Relaxed structures: P63/mmc MoTe2(0001) on R-3m AgScO2(0001)

3 cells of MoTe2(0001) on 4 of AgScO2(0001), with [01-10] along [1-210]; the film is strained by +4.2% and +4.2% in the plane and −2.8% along its normal. The learned potential PET-MAD placed the film on the substrate, for up to three pairs of terminations. DFT then relaxed up to 6 Å on each side of the interface, with the rest of the substrate held and the rest of the film rigid, and the same atoms of each slab alone.

The interface (12 Ag, 12 Mo, 24 O, 12 Sc and 24 Te atoms), relaxed in r2SCAN+rVV10:
84
Lattice="-6.3988 0 0 3.1994 -5.5415 0 0 0 57.6" pbc="T T F"
Ag -3.1 -3.63 6.875
Ag -4.7 -0.859 6.875
O -3.185 -5.528 8.268
O -4.785 -2.757 8.268
O -1.613 -2.772 8.349
O -3.213 -0.001 8.349
Sc 1.581 -4.622 9.281
Sc -0.019 -1.852 9.281
Sc -1.582 -4.601 9.405
Sc -3.182 -1.83 9.405
O -3.227 -3.706 10.37
O 0.024 -3.676 10.36
O -4.827 -0.935 10.37
O -1.576 -0.906 10.36
Ag -3.199 -3.694 12.422
Ag 0 -3.694 12.422
Ag -4.799 -0.924 12.422
Ag -1.6 -0.924 12.422
O -3.199 -3.694 14.489
O 0 -3.694 14.489
O -4.799 -0.924 14.489
O -1.6 -0.924 14.489
Sc -1.6 -2.771 15.518
Sc 1.6 -2.771 15.518
Sc -3.199 0 15.518
Sc 0 0 15.518
O -1.6 -4.618 16.546
O 1.6 -4.618 16.546
O -3.199 -1.847 16.546
O 0 -1.847 16.546
Ag -1.6 -4.618 18.613
Ag 1.6 -4.618 18.613
Ag -3.199 -1.847 18.613
Ag 0 -1.847 18.613
O -1.555 -4.596 20.662
O 1.571 -4.643 20.687
O -0.033 -1.868 20.687
O -3.151 -1.826 20.662
Sc -3.208 -3.704 21.613
Sc -4.807 -0.934 21.609
Sc 0.02 -3.688 21.795
Sc -1.572 -0.913 21.791
O -3.147 -5.518 22.704
O -4.762 -2.753 22.675
O -1.642 -2.793 22.794
O -3.231 -0.032 22.786
Ag -3.333 -1.933 24.215
Ag -1.752 -4.742 24.307
Te -0.42 -3.882 26.62
Te -0.383 -0.149 26.598
Te -3.58 -2.011 26.766
Mo -2.506 -3.922 28.418
Mo 0.595 -2 28.377
Mo -2.484 -0.105 28.399
Te -3.607 -2.002 30.094
Te -0.39 -3.852 30.155
Te -0.395 -0.175 30.169
Te -2.518 -3.867 33.586
Te 0.682 -2.02 33.586
Te -2.518 -0.173 33.586
Mo -0.384 -3.869 35.337
Mo -3.583 -2.022 35.337
Mo -0.384 -0.175 35.337
Te -2.518 -3.872 37.09
Te 0.681 -2.025 37.09
Te -2.518 -0.177 37.09
Te -0.387 -3.868 40.513
Te -3.586 -2.021 40.513
Te -0.387 -0.173 40.513
Mo -2.523 -3.868 42.264
Mo 0.677 -2.021 42.264
Mo -2.523 -0.173 42.264
Te -0.388 -3.87 44.013
Te -3.587 -2.023 44.013
Te -0.388 -0.176 44.013
Te -2.521 -3.861 47.376
Te 0.678 -2.014 47.376
Te -2.521 -0.167 47.376
Mo -0.388 -3.862 49.121
Mo -3.587 -2.015 49.121
Mo -0.388 -0.168 49.121
Te -2.521 -3.866 50.868
Te 0.679 -2.019 50.868
Te -2.521 -0.172 50.868

The strained slab of P63/mmc MoTe2(0001) alone (12 Mo and 24 Te atoms), relaxed in r2SCAN+rVV10:
36
Lattice="-6.3988 0 0 3.1994 -5.5415 0 0 0 38.4" pbc="T T F"
Te -0.386 -3.889 7.13
Te -3.586 -2.041 7.13
Te -0.386 -0.194 7.13
Mo -2.522 -3.886 8.875
Mo 0.678 -2.039 8.875
Mo -2.522 -0.192 8.875
Te -0.386 -3.886 10.62
Te -3.585 -2.039 10.62
Te -0.386 -0.192 10.62
Te -2.524 -3.884 13.989
Te 0.675 -2.036 13.989
Te -2.524 -0.189 13.989
Mo -0.39 -3.885 15.74
Mo -3.59 -2.038 15.74
Mo -0.39 -0.191 15.74
Te -2.525 -3.888 17.492
Te 0.674 -2.041 17.492
Te -2.525 -0.194 17.492
Te -0.394 -3.884 20.915
Te -3.593 -2.037 20.915
Te -0.394 -0.19 20.915
Mo -2.529 -3.884 22.667
Mo 0.67 -2.037 22.667
Mo -2.529 -0.19 22.667
Te -0.394 -3.887 24.415
Te -3.594 -2.039 24.415
Te -0.394 -0.192 24.415
Te -2.528 -3.877 27.779
Te 0.672 -2.03 27.779
Te -2.528 -0.183 27.779
Mo -0.395 -3.879 29.523
Mo -3.594 -2.031 29.523
Mo -0.395 -0.184 29.523
Te -2.527 -3.883 31.27
Te 0.672 -2.035 31.27
Te -2.527 -0.188 31.27
